Relaxed structures: P-6c2 BaTiSi3O9(0001) on Fm-3m Na2O(111)

2 cells of BaTiSi3O9(0001) on 6 of Na2O(111), with [1-210] along [1-21]; the film is strained by +0.9% and +0.9% in the plane and −0.6% along its normal. The learned potential PET-MAD placed the film on the substrate, for up to three pairs of terminations. DFT then relaxed up to 6 Å on each side of the interface, with the rest of the substrate held and the rest of the film rigid, and the same atoms of each slab alone.

The interface (8 Ba, 72 Na, 108 O, 24 Si and 8 Ti atoms), relaxed in r2SCAN+rVV10:
220
Lattice="0 6.6883 0 -11.5845 0 0 0 0 51.84" pbc="T T F"
Na -9.648 3.339 6.778
Na -5.787 3.339 6.778
Na -1.925 3.339 6.778
Na -11.579 6.683 6.778
Na -7.717 6.683 6.778
Na -3.856 6.683 6.778
O -9.649 1.113 7.601
O -5.787 1.113 7.601
O -1.926 1.113 7.601
O -11.579 4.457 7.601
O -7.718 4.457 7.601
O -3.856 4.457 7.601
Na -11.578 2.228 8.407
Na -7.717 2.228 8.407
Na -3.855 2.228 8.407
Na -9.648 5.572 8.407
Na -5.786 5.572 8.407
Na -1.925 5.572 8.407
Na -9.654 1.112 9.984
Na -5.792 1.112 9.984
Na -1.931 1.112 9.984
Na -7.723 4.456 9.984
Na -3.862 4.456 9.984
Na 0 4.456 9.984
O -11.582 2.228 10.763
O -7.72 2.228 10.763
O -3.859 2.228 10.763
O -9.651 5.572 10.763
O -5.789 5.572 10.763
O -1.928 5.572 10.763
Na -7.723 0 11.551
Na -3.861 0 11.551
Na 0 0 11.551
Na -9.654 3.344 11.551
Na -5.792 3.344 11.551
Na -1.931 3.344 11.551
Na -7.723 2.229 13.128
Na -3.861 2.229 13.128
Na 0 2.229 13.128
Na -9.654 5.574 13.128
Na -5.792 5.574 13.128
Na -1.931 5.574 13.128
O -7.723 0 13.916
O -3.861 0 13.916
O 0 0 13.916
O -9.654 3.344 13.916
O -5.792 3.344 13.916
O -1.931 3.344 13.916
Na -9.654 1.115 14.704
Na -5.792 1.115 14.704
Na -1.931 1.115 14.704
Na -7.723 4.459 14.704
Na -3.861 4.459 14.704
Na 0 4.459 14.704
Na -7.723 0 16.28
Na -3.861 0 16.28
Na 0 0 16.28
Na -9.654 3.344 16.28
Na -5.792 3.344 16.28
Na -1.931 3.344 16.28
O -9.654 1.115 17.069
O -5.792 1.115 17.069
O -1.931 1.115 17.069
O -7.723 4.459 17.069
O -3.861 4.459 17.069
O 0 4.459 17.069
Na -7.723 2.229 17.857
Na -3.861 2.229 17.857
Na 0 2.229 17.857
Na -9.654 5.574 17.857
Na -5.792 5.574 17.857
Na -1.931 5.574 17.857
Na -1.894 1.148 19.447
Na -3.845 4.411 19.437
Na -7.672 4.487 19.441
Na -0.053 4.48 19.449
Na -9.631 1.049 19.459
Na -5.838 1.145 19.457
O -3.847 2.195 20.243
O -11.559 2.263 20.227
O -9.631 5.53 20.242
O -5.762 5.611 20.22
O -1.968 5.579 20.237
O -7.748 2.233 20.256
Na -9.652 3.338 20.795
Na -3.865 6.679 20.826
Na -0.008 0.013 21.012
Na -5.757 3.407 21.027
Na -1.939 3.338 21.103
Na -7.689 6.634 21.124
Na -7.695 2.22 22.647
Na -3.877 2.128 22.732
Na -11.523 2.326 22.722
Na -9.677 5.497 22.72
Na -2.03 5.583 22.737
Na -5.64 5.671 22.878
O -11.547 0.038 23.198
O -5.769 3.391 23.222
O -1.914 3.322 23.409
O -7.731 0.011 23.452
O -3.814 6.567 24.19
Na -9.717 0.931 24.336
O -9.8 3.403 24.303
Na -7.524 4.472 24.33
Na -1.657 1.166 24.363
Na -0.236 4.715 24.44
Na -3.858 4.001 24.508
Na -6.067 1.532 24.551
O -7.159 2.978 26.008
O -0.528 6.578 25.962
O -4.521 2.475 26.179
Ba -3.917 0.084 26.682
Ba -9.444 3.339 26.828
Ti -5.854 3.041 27.207
Ti -0.266 6.666 27.613
O -10.244 0.821 28.115
O -5.989 1.446 28.222
O -4.596 4.334 28.173
O -1.734 0.88 28.288
O -7.319 4.143 28.305
O -0.237 4.925 28.253
Si -9.552 0.498 29.577
Si -6.658 1.124 29.648
O -3.351 2.389 29.634
Si -3.881 3.956 29.55
Si -7.532 4.956 29.649
O -9.057 5.634 29.59
O -8.263 1.491 29.656
Si -1.883 1.704 29.685
O -0.744 2.869 29.741
Si -0.925 4.484 29.664
O -2.504 4.87 29.664
O -6.511 6.21 29.876
O -10.522 0.854 30.81
O -1.737 0.737 30.949
O -5.908 1.793 30.894
O -4.724 4.267 30.888
O -0.155 5.096 30.924
O -7.53 4.049 30.982
Ba -4.104 0.012 32.012
Ti -0.244 0.012 32.014
Ba -9.896 3.356 32.012
Ti -6.037 3.357 32.014
O -0.192 1.626 33.107
O -4.67 2.506 33.11
O -7.458 2.593 33.108
O -5.984 4.97 33.107
O -10.462 5.85 33.11
O -1.666 5.937 33.108
O -6.492 0.45 34.445
O -9.077 1.063 34.443
Si -7.554 1.702 34.443
O -2.529 1.871 34.442
Si -0.913 2.158 34.443
Si -3.846 2.865 34.444
O -0.699 3.795 34.445
O -3.285 4.407 34.443
Si -1.762 5.046 34.443
O -8.322 5.215 34.442
Si -6.705 5.502 34.443
Si -9.638 6.21 34.444
O -0.192 1.624 35.778
O -4.667 2.505 35.78
O -7.459 2.592 35.78
O -5.984 4.968 35.778
O -10.459 5.849 35.78
O -1.667 5.936 35.78
Ba -4.105 0.014 36.877
Ti -0.245 0.012 36.874
Ba -9.897 3.358 36.877
Ti -6.037 3.357 36.874
O -1.669 0.77 37.97
O -10.456 0.867 37.969
O -5.985 1.748 37.971
O -7.461 4.114 37.97
O -4.664 4.211 37.969
O -0.193 5.092 37.971
Si -9.637 0.503 39.304
Si -6.709 1.215 39.306
O -8.324 1.505 39.303
Si -1.768 1.664 39.305
O -3.29 2.301 39.303
O -0.714 2.921 39.304
Si -3.844 3.847 39.304
Si -0.917 4.559 39.306
O -2.531 4.849 39.303
Si -7.561 5.008 39.305
O -9.082 5.645 39.303
O -6.507 6.265 39.304
O -1.674 0.739 40.64
O -10.463 0.928 40.633
O -7.517 4.045 40.599
O -4.718 4.279 40.58
O -0.126 5.131 40.566
O -5.99 1.744 40.676
Ti -5.994 3.427 41.601
Ti -0.205 0.028 41.749
Ba -10.136 3.374 41.752
Ba -3.843 0.176 42.26
O -6.283 5.067 42.633
O -10.013 5.907 42.613
O -4.596 3.008 42.816
O -1.11 5.537 42.844
O -0.673 1.554 42.938
O -7.41 2.356 43.076
Si -7.616 1.128 43.992
Si -3.991 3.608 44.212
Si -6.638 5.112 44.187
Si -9.684 5.855 44.184
O -2.991 4.897 44.334
Si -1.453 1.873 44.392
O -6.456 0.118 44.456
O -9.058 0.718 44.526
O -8.271 4.934 44.495
Si -1.151 5.242 44.456
O -3.118 2.225 44.573
O -0.895 3.435 44.719
O -5.471 4.202 44.931
O -1.492 0.283 44.982
O -11.029 5.441 44.953

The strained slab of P-6c2 BaTiSi3O9(0001) alone (8 Ba, 72 O, 24 Si and 8 Ti atoms), relaxed in r2SCAN+rVV10:
112
Lattice="0 6.6883 0 -11.5845 0 0 0 0 33.6" pbc="T T F"
O -0.124 0.006 7.234
O -7.217 3.12 7.324
O -4.574 2.266 7.569
Ti -5.868 3.035 8.444
Ba -9.325 3.285 8.405
Ba -4.027 0.156 8.551
Ti -0.116 6.681 8.877
O -4.62 4.285 9.516
O -10.163 0.858 9.565
O -1.631 0.853 9.613
O -6.074 1.498 9.607
O -0.157 4.926 9.568
O -7.36 4.121 9.73
O -3.303 2.331 10.898
Si -3.855 3.899 10.868
O -2.482 4.84 10.921
Si -9.528 0.505 11.028
Si -1.802 1.682 11.007
Si -0.882 4.499 10.962
Si -6.655 1.146 11.056
O -0.701 2.88 11.076
Si -7.506 4.964 11.058
O -9.028 5.646 11.059
O -8.25 1.509 11.164
O -6.467 6.219 11.216
O -10.502 0.877 12.245
O -4.66 4.217 12.233
O -1.703 0.744 12.3
O -5.851 1.77 12.287
O -0.151 5.114 12.253
O -7.476 4.063 12.392
Ba -9.861 3.343 13.393
Ti -6.001 3.343 13.394
Ba -4.069 6.687 13.393
Ti -0.209 6.687 13.394
O -0.156 1.613 14.488
O -4.634 2.492 14.491
O -7.423 2.579 14.489
O -5.948 4.957 14.488
O -10.427 5.836 14.491
O -1.631 5.923 14.489
O -6.456 0.437 15.826
O -9.042 1.05 15.823
Si -7.518 1.688 15.824
O -2.494 1.858 15.823
Si -0.878 2.145 15.824
Si -3.81 2.852 15.825
O -0.664 3.781 15.826
O -3.249 4.394 15.823
Si -1.726 5.033 15.824
O -8.286 5.202 15.823
Si -6.67 5.489 15.824
Si -9.602 6.196 15.825
O -0.156 1.611 17.159
O -4.631 2.492 17.161
O -7.423 2.579 17.16
O -5.948 4.955 17.159
O -10.423 5.836 17.161
O -1.631 5.923 17.16
Ba -4.069 0.001 18.258
Ba -9.862 3.345 18.258
Ti -6.002 3.343 18.255
Ti -0.209 6.688 18.255
O -10.421 0.854 19.349
O -4.628 4.198 19.349
O -1.633 0.757 19.351
O -5.95 1.734 19.352
O -7.425 4.101 19.351
O -0.157 5.078 19.352
Si -9.601 0.49 20.685
Si -6.674 1.202 20.686
O -8.288 1.491 20.684
Si -1.733 1.65 20.685
O -3.254 2.288 20.684
O -0.679 2.907 20.685
Si -3.809 3.834 20.685
Si -0.881 4.546 20.686
O -2.496 4.836 20.684
Si -7.525 4.994 20.685
O -9.046 5.632 20.684
O -6.471 6.252 20.685
O -0.091 5.118 21.946
O -1.639 0.725 22.021
O -10.428 0.915 22.014
O -7.482 4.031 21.98
O -4.682 4.265 21.961
O -5.955 1.73 22.057
Ti -5.959 3.414 22.982
Ti -0.169 0.015 23.13
Ba -10.1 3.361 23.133
Ba -3.808 0.163 23.64
O -6.248 5.054 24.014
O -9.977 5.893 23.994
O -4.56 2.995 24.196
O -1.075 5.524 24.225
O -0.637 1.54 24.318
O -7.375 2.342 24.457
Si -7.581 1.115 25.372
Si -3.955 3.594 25.593
Si -6.602 5.099 25.567
Si -9.648 5.841 25.565
O -2.955 4.884 25.715
O -6.42 0.105 25.837
Si -1.418 1.859 25.773
Si -1.116 5.228 25.837
O -9.022 0.705 25.906
O -8.235 4.921 25.876
O -3.083 2.212 25.954
O -0.86 3.422 26.099
O -5.435 4.188 26.311
O -10.993 5.428 26.334
O -1.456 0.27 26.363

The interface (8 Ba, 72 Na, 108 O, 24 Si and 8 Ti atoms), relaxed in r2SCAN+rVV10:
220
Lattice="0 6.6883 0 -11.5845 0 0 0 0 51.84" pbc="T T F"
Na -9.648 3.339 6.529
Na -5.787 3.339 6.529
Na -1.925 3.339 6.529
Na -11.579 6.683 6.529
Na -7.717 6.683 6.529
Na -3.856 6.683 6.529
O -9.649 1.113 7.351
O -5.787 1.113 7.351
O -1.926 1.113 7.351
O -11.579 4.457 7.351
O -7.718 4.457 7.351
O -3.856 4.457 7.351
Na -11.578 2.228 8.158
Na -7.717 2.228 8.158
Na -3.855 2.228 8.158
Na -9.648 5.572 8.158
Na -5.786 5.572 8.158
Na -1.925 5.572 8.158
Na -9.654 1.112 9.734
Na -5.792 1.112 9.734
Na -1.931 1.112 9.734
Na -7.723 4.456 9.734
Na -3.862 4.456 9.734
Na 0 4.456 9.734
O -11.582 2.228 10.514
O -7.72 2.228 10.514
O -3.859 2.228 10.514
O -9.651 5.572 10.514
O -5.789 5.572 10.514
O -1.928 5.572 10.514
Na -7.723 0 11.302
Na -3.861 0 11.302
Na 0 0 11.302
Na -9.654 3.344 11.302
Na -5.792 3.344 11.302
Na -1.931 3.344 11.302
Na -7.723 2.229 12.878
Na -3.861 2.229 12.878
Na 0 2.229 12.878
Na -9.654 5.574 12.878
Na -5.792 5.574 12.878
Na -1.931 5.574 12.878
O -7.723 0 13.666
O -3.861 0 13.666
O 0 0 13.666
O -9.654 3.344 13.666
O -5.792 3.344 13.666
O -1.931 3.344 13.666
Na -9.654 1.115 14.454
Na -5.792 1.115 14.454
Na -1.931 1.115 14.454
Na -7.723 4.459 14.454
Na -3.861 4.459 14.454
Na 0 4.459 14.454
Na -7.723 0 16.031
Na -3.861 0 16.031
Na 0 0 16.031
Na -9.654 3.344 16.031
Na -5.792 3.344 16.031
Na -1.931 3.344 16.031
O -9.654 1.115 16.819
O -5.792 1.115 16.819
O -1.931 1.115 16.819
O -7.723 4.459 16.819
O -3.861 4.459 16.819
O 0 4.459 16.819
Na -7.723 2.229 17.607
Na -3.861 2.229 17.607
Na 0 2.229 17.607
Na -9.654 5.574 17.607
Na -5.792 5.574 17.607
Na -1.931 5.574 17.607
Na -9.654 1.092 19.197
Na -5.791 1.124 19.203
Na -1.939 1.124 19.207
Na -11.582 4.459 19.194
Na -7.734 4.461 19.196
Na -3.86 4.464 19.198
O -7.718 2.221 19.961
O -0.01 2.215 19.96
O -3.865 2.251 19.965
O -9.658 5.555 19.975
O -5.798 5.583 19.966
O -1.932 5.589 19.972
Na -9.661 3.286 20.751
Na -5.825 3.389 20.773
Na -1.897 3.393 20.788
Na -7.718 6.68 20.792
Na -3.88 6.678 20.783
Na -0.002 6.674 20.789
Na -3.858 2.283 22.308
Na -7.682 2.195 22.448
Na -0.053 2.157 22.432
Na -9.656 5.497 22.388
Na -5.802 5.622 22.521
Na -1.95 5.656 22.481
O -9.68 3.193 23.015
O -3.878 0.079 23.089
O -5.791 3.38 23.082
O -1.903 3.4 23.097
O -11.564 6.662 23.134
O -7.75 6.661 23.108
Na -9.595 0.949 24.147
Na -11.51 4.449 24.096
Na -3.82 4.308 24.218
Na -7.93 4.469 24.221
Na -5.54 1.35 24.297
Na -2.277 1.389 24.314
O -9.733 4.926 25.521
O -3.854 2.412 25.635
O -3.289 5.906 26.329
O -1.224 1.085 26.647
O -6.005 4.776 26.645
O -0.532 5.298 26.677
O -10.24 0.551 26.788
Si -6.968 3.317 26.848
Si -10.432 5.519 26.767
Si -1.829 6.24 27.041
Si -11.384 1.552 27.221
Si -4.18 2.488 27.161
Si -4.573 5.29 27.277
O -5.802 2.233 27.444
O -3.864 3.964 27.872
O -3.283 1.664 28.224
O -11.149 2.727 28.191
O -7.976 3.218 28.211
O -9.829 5.202 28.246
O -4.95 6.33 28.427
O -2.029 6.128 28.619
Ba -7.314 0.612 29.2
Ti -9.313 3.822 29.435
Ti -3.528 0.401 29.541
Ba -1.683 3.73 29.615
O -4.991 1.215 30.538
O -9.362 2.157 30.498
O -7.999 4.638 30.533
O -2.224 1.31 30.601
O -10.771 4.497 30.585
O -3.497 5.487 30.598
Si -1.385 0.916 31.892
Si -10.042 1.628 31.894
O -0.071 1.917 31.892
Si -5.101 2.076 31.893
O -6.622 2.714 31.891
O -4.047 3.334 31.893
Si -7.177 4.26 31.892
Si -4.249 4.972 31.894
O -5.864 5.262 31.892
Si -10.893 5.42 31.893
O -0.83 6.058 31.891
O -9.839 6.678 31.893
O -5 1.185 33.229
O -2.202 1.276 33.23
O -9.319 2.158 33.229
O -10.792 4.529 33.229
O -7.994 4.62 33.23
O -3.527 5.502 33.229
Ba -7.437 0.425 34.323
Ti -3.577 0.425 34.324
Ti -9.369 3.769 34.324
Ba -1.644 3.769 34.323
O -3.524 2.039 35.418
O -8.002 2.918 35.421
O -10.791 3.005 35.418
O -9.316 5.383 35.418
O -4.999 6.349 35.418
O -2.21 6.262 35.421
O -9.824 0.863 36.756
O -0.825 1.476 36.753
Si -10.886 2.114 36.754
O -5.862 2.284 36.752
Si -4.246 2.571 36.754
Si -7.178 3.278 36.755
O -4.032 4.207 36.756
O -6.617 4.82 36.753
Si -5.094 5.459 36.754
O -0.07 5.628 36.752
Si -10.038 5.915 36.754
Si -1.386 6.622 36.755
O -3.524 2.037 38.089
O -7.999 2.918 38.091
O -10.791 3.005 38.09
O -9.316 5.381 38.089
O -4.999 6.349 38.09
O -2.207 6.262 38.091
Ba -7.438 0.427 39.188
Ti -3.577 0.425 39.185
Ti -9.37 3.769 39.185
Ba -1.645 3.771 39.188
O -10.838 4.488 40.191
O -5.075 1.175 40.284
O -2.296 1.305 40.33
O -9.214 2.199 40.29
O -3.52 5.559 40.344
O -8.034 4.639 40.364
O -0.049 1.94 41.38
O -9.832 6.659 41.364
Si -1.312 0.921 41.533
Si -10.04 1.586 41.511
O -4.066 3.322 41.489
Si -10.863 5.397 41.518
O -0.807 6.064 41.498
Si -5.158 2.118 41.574
Si -4.262 4.938 41.625
O -6.665 2.753 41.705
Si -7.23 4.321 41.731
O -5.862 5.27 41.666
O -10.72 4.567 42.855
O -4.971 1.306 42.974
O -1.93 1.267 43.003
O -9.485 1.953 42.967
O -3.544 5.352 43.028
O -7.985 4.703 43.094
Ti -3.47 0.423 43.701
Ba -7.418 0.619 43.931
Ti -9.263 3.469 44.15
Ba -1.117 3.698 44.122
O -8.002 2.648 45.032
O -3.435 0.456 45.341
O -10.621 3.577 45.264

The strained slab of P-6c2 BaTiSi3O9(0001) alone (8 Ba, 72 O, 24 Si and 8 Ti atoms), relaxed in r2SCAN+rVV10:
112
Lattice="0 6.6883 0 -11.5845 0 0 0 0 33.6" pbc="T T F"
O -4.821 0.729 7.231
O -8.8 4.646 7.291
O -2.783 5.88 7.266
O -4.232 3.877 7.498
O -0.806 1.144 7.701
O -6.449 2.664 7.651
O -0.027 5.363 7.747
O -9.791 0.549 7.768
Si -4.787 2.313 7.832
Si -4.487 5.675 7.765
O -6.316 5.331 7.866
Si -7.323 4.047 8
Si -9.976 5.548 8.038
Si -1.436 6.286 8.039
Si -10.947 1.562 8.231
O -10.743 2.792 9.144
O -4.009 1.986 9.28
O -7.927 3.44 9.394
O -4.454 5.979 9.378
O -9.618 5.5 9.592
O -1.772 6.343 9.61
Ba -7.146 0.646 9.898
Ti -3.531 0.463 10.474
Ba -1.81 3.818 10.502
Ti -9.319 3.86 10.622
O -4.996 1.178 11.582
O -2.203 1.363 11.59
O -9.319 2.187 11.551
O -10.847 4.478 11.621
O -8.043 4.708 11.639
O -3.456 5.567 11.651
O -9.831 0.011 12.918
Si -1.377 0.937 12.918
Si -10.034 1.649 12.919
O -0.064 1.939 12.917
Si -5.093 2.098 12.918
O -6.615 2.735 12.917
O -4.039 3.355 12.918
Si -7.169 4.281 12.918
Si -4.242 4.993 12.919
O -5.856 5.283 12.917
Si -10.885 5.442 12.918
O -0.822 6.079 12.917
O -4.993 1.206 14.255
O -2.195 1.297 14.256
O -9.311 2.179 14.255
O -10.785 4.551 14.255
O -7.987 4.642 14.256
O -3.519 5.524 14.255
Ba -7.429 0.446 15.348
Ti -3.569 0.447 15.35
Ti -9.361 3.791 15.35
Ba -1.637 3.79 15.348
O -3.517 2.06 16.443
O -7.995 2.94 16.446
O -10.783 3.027 16.444
O -9.309 5.404 16.443
O -2.203 6.284 16.446
O -4.991 6.371 16.444
O -9.816 0.884 17.781
O -0.818 1.497 17.779
Si -10.879 2.136 17.779
O -5.854 2.305 17.778
Si -4.238 2.592 17.779
Si -7.171 3.299 17.78
O -4.024 4.229 17.781
O -6.61 4.841 17.779
Si -5.087 5.48 17.779
O -0.062 5.65 17.778
Si -10.03 5.936 17.779
Si -1.378 6.644 17.78
O -3.517 2.058 19.114
O -7.991 2.939 19.116
O -10.784 3.026 19.116
O -9.309 5.402 19.114
O -2.199 6.283 19.116
O -4.991 6.37 19.116
Ba -7.43 0.448 20.213
Ti -3.57 0.447 20.21
Ti -9.362 3.791 20.21
Ba -1.638 3.792 20.213
O -10.83 4.509 21.216
O -5.067 1.196 21.31
O -9.206 2.22 21.315
O -2.288 1.326 21.355
O -8.027 4.661 21.39
O -3.512 5.581 21.369
O -0.042 1.961 22.406
O -9.824 6.68 22.39
Si -10.032 1.607 22.537
O -4.059 3.343 22.515
Si -10.855 5.418 22.544
O -0.8 6.086 22.523
Si -1.304 0.942 22.558
Si -5.151 2.14 22.6
O -6.657 2.775 22.731
Si -4.254 4.959 22.651
O -5.854 5.291 22.691
Si -7.223 4.342 22.756
O -10.713 4.588 23.88
O -4.963 1.327 24
O -1.923 1.288 24.028
O -9.477 1.974 23.992
O -7.978 4.724 24.12
O -3.537 5.373 24.054
Ti -3.462 0.444 24.726
Ba -7.41 0.641 24.956
Ba -1.109 3.72 25.147
Ti -9.255 3.49 25.175
O -7.994 2.67 26.058
O -10.613 3.599 26.289
O -3.428 0.477 26.366
